Relaxed structures from a DFT study of the gas-phase ligand exchange MoH2Cp2 + SiH3N(CH3)2 → MoH(N(CH3)2)Cp2 + SiH4

They can include metastable forms and fragments. Learned potentials proposed many of the starting structures.

A free molecule (12 C, 17 H, 1 Mo and 1 N atoms, singlet), relaxed in ωB97X-D3(BJ):
31
pbc="F F F"
Mo -0.516 -0.014 -0.015
C 2.444 -0.008 0.617
H 3.277 0.673 0.891
H 2.041 -0.432 1.55
H 2.909 -0.853 0.053
N 1.418 0.684 -0.117
C 1.968 1.37 -1.257
H 1.222 2.034 -1.716
H 2.842 1.991 -0.969
H 2.333 0.68 -2.058
C 0.579 -1.571 -1.408
H 1.624 -1.446 -1.689
C 0.116 -2.215 -0.236
H 0.727 -2.754 0.485
C -1.318 -2.091 -0.238
H -1.989 -2.549 0.484
C -1.714 -1.343 -1.387
H -2.73 -1.106 -1.697
C -0.519 -1.019 -2.106
H -0.462 -0.457 -3.036
C -1.364 1.959 0.878
H -1.368 2.897 0.326
C -0.368 1.543 1.789
H 0.567 2.067 1.973
C -0.699 0.264 2.289
H -0.133 -0.309 3.021
C -1.97 -0.091 1.713
H -2.543 -0.982 1.956
C -2.382 0.949 0.833
H -3.316 1.006 0.277
H -0.676 1.122 -1.209
